Relaxed crystal structures

TlBiO2 (P2/c), relaxed in r2SCAN+rVV10:
{"group": "P2/c", "cell": {"a": 5.848, "b": 4.877, "c": 5.662, "beta": 98.99}, "sites": [["Tl", "2f", 0.5, 0.7141, 0.25], ["Bi", "2e", 0, 0.2039, 0.25], ["O", "4g", 0.7756, 0.9556, 0.0081]]}

TlBiO2 (Pmma), relaxed in r2SCAN+rVV10:
{"group": "Pmma", "cell": {"a": 5.646, "b": 5.81, "c": 4.877}, "sites": [["Bi", "2e", 0.25, 0, 0.2059], ["Tl", "2f", 0.25, 0.5, 0.7104], ["O", "4g", 0, 0.2275, 0]]}

TlAsO2 (Cc), relaxed in r2SCAN+rVV10:
{"group": "Cc", "cell": {"a": 7.157, "b": 11.137, "c": 5.001, "beta": 131.71}, "sites": [["Tl", "4a", 0.49, 0.1381, 0.91], ["As", "4a", -0.033, 0.0963, -0.1237], ["O", "4a", 0.0633, 0.0446, 0.2992], ["O", "4a", 0.6502, 1.0758, 0.5869]]}

TlNO2 (Amm2), relaxed in r2SCAN+rVV10:
{"group": "Amm2", "cell": {"a": 3.378, "b": 6.792, "c": 5.628}, "sites": [["Tl", "2a", 0, 0, 0], ["N", "2b", 0.5, 0, 0.5151], ["O", "4e", 0.5, 0.1553, 0.394]]}

TlBiS2 (C2/c), relaxed in r2SCAN+rVV10:
{"group": "C2/c", "cell": {"a": 9.442, "b": 7.794, "c": 7.142, "beta": 123.37}, "sites": [["Tl", "4e", 0, 0.5799, 0.25], ["Bi", "4e", 0, 0.1005, 0.25], ["S", "8f", 0.1923, 0.8804, 0.2245]]}
